Relaxed structures from a DFT study of Y on Al's site in GaAl7N8 (Cm)

They can include metastable forms and reference structures, such as a clean host or a free molecule. Learned potentials proposed many of the starting structures, and made any amorphous part.

A periodic cell (Al27Ga4N32Y), relaxed in DD-RSH-CAM:
64
Lattice="-5.0094 -6.2314 -5.3961 5.0094 -6.2314 5.3961 -5.0098 -6.2314 5.3975" pbc="T T T"
Al -5.077 -7.804 -2.708
Al -2.476 -9.407 -1.821
N -4.378 -9.329 -1.843
N -4.653 -6.23 -1.795
Y -2.447 -6.23 -1.801
Ga -10.008 -12.461 0.002
N -6.916 -12.462 0.029
Al -5.006 -12.461 0.003
N -6.954 -9.3 -0.033
Ga -5.007 -9.331 -0.01
N -1.904 -9.331 -0.002
N -1.904 -3.129 -0.002
Ga 0.044 -6.23 0.064
N -1.871 -6.23 0.271
N -4.377 -10.928 0.885
Al -2.503 -10.9 0.879
N 0.613 -10.871 0.928
Al -7.502 -10.847 0.857
N 0.628 -7.841 0.944
N -4.399 -7.75 0.93
N 0.627 -4.619 0.944
N 0.613 -1.589 0.928
Al -2.496 -7.807 0.985
Al -2.497 -4.653 0.985
N -6.812 -14.245 2.566
N -6.812 -10.678 2.566
Al -4.959 -14.077 2.661
N -1.958 -14.034 2.677
N -1.958 -10.889 2.677
Al -0.067 -10.887 2.688
Al -4.959 -10.846 2.661
Al -5.006 -7.773 2.713
Al 0.003 -7.797 2.715
Al 0.004 -4.663 2.716
N -1.89 -7.812 2.759
N -1.889 -4.648 2.759
N -4.404 -15.601 3.611
Al -2.521 -15.568 3.6
N -4.464 -12.462 3.554
Al -2.504 -12.461 3.589
Al -2.521 -9.355 3.6
N 0.632 -9.362 3.553
N -4.403 -9.322 3.61
Al 2.534 -9.285 3.575
N -4.367 -6.23 3.567
Al -2.476 -6.23 3.614
N 0.587 -6.231 3.598
Al 2.491 -6.23 3.6
Al -5.004 -15.574 5.403
N -1.962 -12.461 5.413
Al -0.066 -12.462 5.424
N -1.945 -9.391 5.364
Ga 0.003 -9.361 5.386
Al -5.004 -9.35 5.402
N 3.067 -6.23 5.391
Al -2.503 -14.017 6.318
Al -2.503 -10.906 6.318
N 0.61 -10.942 6.326
Al -2.493 -7.844 6.254
N 0.631 -7.763 6.281
Al 2.506 -7.792 6.275
N -1.891 -13.97 8.104
N -1.891 -10.953 8.104
Al 0.004 -10.918 8.109

A periodic cell (Al27Ga4N32Y, charge -1, net moment 1 μB), relaxed in DD-RSH-CAM:
64
Lattice="-5.0094 -6.2314 -5.3961 5.0094 -6.2314 5.3961 -5.0098 -6.2314 5.3975" pbc="T T T"
Al -5.038 -7.803 -2.714
N -4.368 -9.343 -1.86
Al -2.469 -9.41 -1.835
Y -2.324 -6.29 -1.759
N -4.584 -6.241 -1.798
N -6.913 -12.459 0.022
Al -5.001 -12.468 0.021
Ga -10.001 -12.449 -0.001
N -6.934 -9.3 -0.023
Ga -4.99 -9.331 -0.026
N -1.928 -9.341 0
Ga -0.007 -6.335 0
N -1.899 -3.121 0.007
N -1.925 -6.187 0.362
N -4.369 -10.921 0.871
Al -2.491 -10.905 0.884
Al -7.503 -10.845 0.864
N 0.616 -10.845 0.905
N -4.395 -7.755 0.934
N 0.622 -4.665 0.915
N 0.607 -1.595 0.904
N 0.676 -7.851 0.996
Al -2.493 -7.802 0.991
Al -2.514 -4.619 1.017
N -6.835 -14.293 2.491
Al -4.938 -10.827 2.642
N -6.799 -10.688 2.572
Al -4.988 -14.063 2.745
N -1.921 -14.03 2.682
N -1.898 -10.882 2.665
Al -0.009 -10.891 2.685
Al -4.993 -7.771 2.716
Al 0.021 -7.803 2.733
Al 0.015 -4.681 2.692
N -1.874 -7.816 2.766
N -1.87 -4.635 2.779
N -4.372 -12.393 3.493
N -4.369 -15.624 3.599
Al -2.498 -15.561 3.61
Al -2.465 -12.445 3.576
Al -2.501 -9.366 3.586
N 0.648 -9.363 3.577
N -4.387 -9.314 3.603
Al 2.544 -9.297 3.585
N -4.356 -6.229 3.563
Al -2.462 -6.223 3.605
N 0.594 -6.234 3.614
Al 2.496 -6.238 3.607
N -1.948 -9.408 5.343
Al -5.022 -15.501 5.37
N -1.925 -12.467 5.406
Al -0.026 -12.459 5.414
Al -4.998 -9.375 5.397
Ga -0.002 -9.347 5.407
N 3.073 -6.233 5.395
Al -2.506 -7.854 6.217
Al -2.473 -14.015 6.329
Al -2.509 -10.924 6.305
N 0.599 -10.929 6.335
N 0.63 -7.761 6.316
Al 2.506 -7.788 6.293
N -1.871 -13.976 8.12
N -1.89 -10.969 8.102
Al 0.006 -10.917 8.109

A periodic cell (Al27Ga4N32Y, charge -2), relaxed in DD-RSH-CAM:
64
Lattice="-5.0094 -6.2314 -5.3961 5.0094 -6.2314 5.3961 -5.0098 -6.2314 5.3975" pbc="T T T"
Al -5.018 -7.806 -2.728
N -4.368 -9.352 -1.883
Al -2.472 -9.403 -1.838
N -4.573 -6.242 -1.805
Y -2.299 -6.282 -1.733
Ga -4.995 -9.326 -0.051
N -6.917 -12.456 0.022
Al -5.002 -12.468 0.037
N -1.939 -12.465 0.009
Ga -10 -12.444 0.003
N -6.931 -9.295 -0.025
N -1.947 -9.346 0.004
N -1.904 -3.119 0.016
N -2.047 -6.177 0.408
N -4.372 -10.898 0.835
Al -2.493 -10.904 0.893
Al -7.507 -10.837 0.862
N 0.618 -10.837 0.893
N -4.418 -7.769 0.942
N 0.598 -4.717 0.884
N 0.606 -1.605 0.886
Al -2.518 -7.807 1.004
Al -2.542 -4.603 1.038
N 0.719 -7.888 1.074
N -6.85 -14.282 2.492
Al -4.919 -10.81 2.611
N -6.794 -10.678 2.572
N -1.89 -14.04 2.678
N -1.851 -10.851 2.657
Al 0.018 -10.878 2.68
Al -4.995 -7.769 2.725
Al 0.015 -4.702 2.663
Al -4.993 -14.013 2.842
N -1.873 -7.817 2.779
Al 0.026 -7.81 2.76
N -1.865 -4.631 2.789
N -4.235 -12.328 3.335
Al -2.412 -12.429 3.55
N -4.351 -15.639 3.589
Al -2.491 -15.556 3.61
Al -2.498 -9.369 3.589
N 0.654 -9.368 3.61
N -4.383 -9.307 3.599
Al 2.545 -9.293 3.595
N -4.358 -6.225 3.562
Al -2.463 -6.218 3.602
N 0.591 -6.236 3.629
Al 2.489 -6.235 3.618
Al -5.035 -15.438 5.349
Ga -5.093 -12.749 5.289
N -1.964 -9.414 5.35
N -1.903 -12.473 5.401
Al -0.001 -12.455 5.418
Al -5 -9.408 5.394
Ga -0.019 -9.337 5.434
Al -2.509 -7.854 6.22
Al -2.458 -14.011 6.342
Al -2.536 -10.948 6.291
N 0.571 -10.915 6.349
N 0.616 -7.762 6.334
Al 2.491 -7.785 6.308
N -1.861 -13.969 8.14
N -1.905 -10.971 8.102
Al -0.007 -10.909 8.114

A periodic cell (Al27Ga4N32Y, charge +1, net moment 1 μB), relaxed in DD-RSH-CAM:
64
Lattice="-5.0094 -6.2314 -5.3961 5.0094 -6.2314 5.3961 -5.0098 -6.2314 5.3975" pbc="T T T"
Al -5.09 -7.793 -2.701
Al -2.527 -9.481 -1.753
N -4.39 -9.318 -1.833
Y -2.402 -6.309 -1.845
N -4.602 -6.229 -1.794
N -6.92 -12.451 0.038
Al -5.003 -12.449 0.006
N -1.95 -12.446 -0.004
Ga -0.002 -12.441 0
N -6.96 -9.301 -0.017
Ga -5.018 -9.321 0.01
N -1.91 -9.318 0.007
Al 0.006 -9.333 0.014
N -1.906 -3.118 0.001
Al -0.005 -3.115 0.006
Ga 0.033 -6.222 0.077
N -1.895 -6.219 0.228
N -4.384 -10.92 0.898
Al -2.507 -10.897 0.901
N 0.605 -10.861 0.931
Al -7.518 -10.839 0.871
N 0.62 -7.828 0.946
N -4.403 -7.742 0.938
N 0.624 -4.613 0.945
N 0.602 -1.576 0.934
Al -2.51 -7.791 0.992
Al -2.505 -4.643 0.974
N -6.762 -14.38 2.492
N -6.837 -10.709 2.599
Al -4.831 -14.074 2.664
N -1.972 -14.023 2.685
N -1.95 -10.889 2.691
Al -0.052 -10.884 2.697
Al -4.97 -10.835 2.669
Al -5.01 -7.767 2.72
Al 0.002 -7.789 2.72
Al -0.004 -4.66 2.714
N -1.893 -7.798 2.76
N -1.891 -4.644 2.751
N -4.397 -15.601 3.617
Al -2.507 -15.574 3.612
N -4.487 -12.461 3.558
Al -2.503 -12.45 3.602
N 0.626 -9.352 3.556
N -4.405 -9.319 3.616
Al -2.52 -9.35 3.593
Al 2.523 -9.286 3.585
N -4.37 -6.224 3.574
Al -2.48 -6.216 3.607
N 0.585 -6.218 3.603
Al 2.486 -6.237 3.603
N -1.956 -12.454 5.413
Al -0.052 -12.455 5.424
N -1.942 -9.383 5.373
Ga 0.012 -9.358 5.383
Al -2.542 -7.827 6.157
Al -2.506 -14.008 6.321
Al -2.508 -10.905 6.314
N 0.607 -10.933 6.329
N 0.637 -7.757 6.277
Al 2.517 -7.782 6.268
N -1.895 -13.971 8.106
N -1.887 -10.937 8.101
Al 0.014 -10.917 8.109
